Relaxed surfaces of MoMn2B4 (Immm)

Miller indices refer to the conventional cell with roughly a = 3.1 Å, b = 12.8 Å, c = 3.0 Å. A slab's termination, or an adsorbate's site, needn't be the most stable one. Unless it was free, the lattice is the bulk crystal's, which may come from another functional.

A (121) slab (20 B, 10 Mn and 5 Mo atoms, net moment 23.9 μB), relaxed in r2SCAN:
35
Lattice="4.3069 0 0 -0.0548 6.7956 0 0 0 23.5985" pbc="T T F"
B 0.084 1.095 7.371
B 3.271 4.895 7.424
Mn 2.186 1.586 7.48
B 3.258 6.583 7.638
Mo 1.11 5.792 7.82
Mn 0.031 3.115 8.018
B 2.191 3.696 7.999
B 2.291 0.387 9.312
B 1.17 4.21 9.437
Mn 0.102 0.928 9.528
Mo 3.313 5.077 9.769
Mn 2.263 2.452 10.038
B 1.156 5.947 10.016
B 0.117 2.972 10.191
B 0.116 6.521 11.371
Mn 2.318 0.239 11.528
B 3.369 3.544 11.511
Mo 1.214 4.409 11.799
Mn 0.164 1.783 12.071
B 3.365 5.274 12.088
B 2.311 2.297 12.227
B 2.31 5.845 13.408
B 1.271 2.871 13.582
Mn 0.164 6.365 13.561
Mo 3.421 3.74 13.83
Mn 2.38 1.094 14.07
B 1.257 4.608 14.161
B 0.192 1.635 14.286
B 0.237 5.122 15.599
Mn 2.396 5.702 15.581
Mo 1.318 3.025 15.779
B 3.476 2.235 15.96
Mn 0.296 0.435 16.118
B 2.398 0.927 16.227
B 3.463 3.923 16.175

A (101) slab (40 B, 20 Mn and 10 Mo atoms, net moment 47.9 μB), relaxed in r2SCAN:
70
Lattice="4.3069 0 0 0 12.8913 0 0 0 25.3438" pbc="T T F"
B 1.058 5.596 7.313
B 1.058 7.295 7.313
Mo 3.213 6.446 7.5
B 4.299 4.578 8.219
B 4.299 8.313 8.219
B 2.173 1.933 8.415
Mn 4.258 2.433 8.367
Mn 2.12 4.045 8.432
Mn 2.12 8.846 8.432
Mn 4.258 10.458 8.367
B 2.173 10.958 8.415
B 1.082 0.874 9.212
B 1.082 12.017 9.212
Mo 3.231 0 9.437
B 3.267 5.519 9.46
Mo 1.109 6.446 9.526
B 3.267 7.373 9.46
B 0.075 1.848 10.48
Mn 2.193 2.427 10.525
Mn 2.193 10.465 10.525
B 0.075 11.043 10.48
Mn 0.049 4.041 10.561
B 2.209 4.581 10.554
B 2.209 8.311 10.554
Mn 0.049 8.85 10.561
Mo 1.148 0 11.537
B 3.306 0.905 11.533
B 3.306 11.987 11.533
Mo 3.323 6.446 11.645
B 1.163 5.535 11.652
B 1.163 7.356 11.652
B 2.27 1.873 12.641
Mn 0.109 2.407 12.646
Mn 0.109 10.485 12.646
B 2.27 11.018 12.641
Mn 2.264 4.039 12.697
B 0.103 4.573 12.703
B 0.103 8.319 12.703
Mn 2.264 8.852 12.697
Mo 3.357 0 13.699
B 1.209 0.91 13.692
B 1.209 11.981 13.692
B 3.373 5.541 13.811
Mo 1.225 6.446 13.807
B 3.373 7.35 13.811
B 0.163 1.865 14.79
Mn 2.324 2.405 14.783
Mn 0.18 4.019 14.819
Mn 0.18 8.872 14.819
Mn 2.324 10.487 14.783
B 0.163 11.026 14.79
B 2.298 4.598 14.863
B 2.298 8.294 14.863
Mo 1.264 0 15.817
B 3.413 0.927 15.884
Mo 3.449 6.446 15.907
B 3.413 11.964 15.884
B 1.29 5.571 16.132
B 1.29 7.32 16.132
Mn 0.253 2.401 16.911
B 0.2 4.512 16.929
B 0.2 8.379 16.929
Mn 0.253 10.49 16.911
Mn 2.422 4.013 16.977
Mn 2.422 8.879 16.977
B 2.38 1.868 17.125
B 2.38 11.023 17.125
Mo 3.466 0 17.844
B 1.315 0.849 18.03
B 1.315 12.042 18.03

A (150) slab (24 B, 12 Mn and 6 Mo atoms, net moment 32.5 μB), relaxed in r2SCAN:
42
Lattice="3.0064 0 0 1.5032 10.0493 0 0 0 25.3764" pbc="T T F"
B 1.503 7.109 7.349
B 3.006 3.142 7.433
B 3.006 6.491 7.547
Mn 3.006 0.933 7.595
B 1.503 2.507 7.82
Mo 1.503 4.827 7.847
Mn 3.006 8.611 7.882
B 1.503 9.47 9.227
B 3.006 5.362 9.432
Mn 3.006 3.21 9.623
Mo 1.503 7.105 9.747
Mn 1.503 0.973 9.828
B 3.006 8.876 9.997
B 1.503 4.732 10.145
B 3.006 1.797 11.249
B 3.006 7.691 11.393
Mn 3.006 5.55 11.572
Mo 1.503 9.475 11.699
Mn 1.503 3.325 11.837
B 1.503 1.183 11.979
B 1.503 7.083 12.144
B 3.006 4.162 13.233
B 1.503 0.012 13.398
Mn 3.006 7.919 13.539
Mo 3.006 1.77 13.678
Mn 1.503 5.694 13.805
B 1.503 3.553 13.984
B 1.503 9.448 14.128
B 3.006 6.513 15.231
B 1.503 2.369 15.379
Mn 1.503 0.222 15.548
Mo 3.006 4.14 15.629
Mn 1.503 8.035 15.753
B 1.503 5.883 15.944
B 3.006 1.775 16.149
Mn 1.503 2.634 17.495
Mo 3.006 6.418 17.53
B 3.006 8.738 17.557
Mn 3.006 0.263 17.782
B 1.503 4.754 17.83
B 1.503 8.103 17.944
B 3.006 4.136 18.028

A (130) slab (20 B, 10 Mn and 5 Mo atoms, net moment 26.4 μB), relaxed in r2SCAN:
35
Lattice="3.0064 0 0 1.5032 7.9338 0 0 0 26.8064" pbc="T T F"
Mn 1.503 6.089 7.447
B 3.006 0.325 7.681
B 3.006 7.549 7.902
Mo 1.503 1.85 8.513
B 1.503 4.19 8.585
B 3.006 3.487 8.865
Mn 3.006 5.544 9.5
Mn 1.503 7.783 9.833
B 3.006 1.988 10.175
B 1.503 1.197 10.712
Mo 1.503 3.602 10.909
B 1.503 6.013 11.053
B 3.006 5.239 11.603
Mn 3.006 7.355 12.011
Mn 3.006 1.637 12.299
B 3.006 3.751 12.667
B 1.503 2.972 13.235
Mo 1.503 5.394 13.403
B 1.503 7.817 13.572
B 3.006 7.038 14.139
Mn 1.503 1.218 14.507
Mn 3.006 3.434 14.796
B 3.006 5.549 15.203
B 1.503 4.776 15.753
Mo 1.503 7.187 15.898
B 3.006 1.658 16.095
B 1.503 0.866 16.632
Mn 1.503 3.005 16.974
Mn 3.006 5.245 17.306
B 3.006 7.301 17.942
B 1.503 6.598 18.221
Mo 3.006 1.005 18.293
B 3.006 3.24 18.905
B 1.503 2.53 19.126
Mn 1.503 4.7 19.36
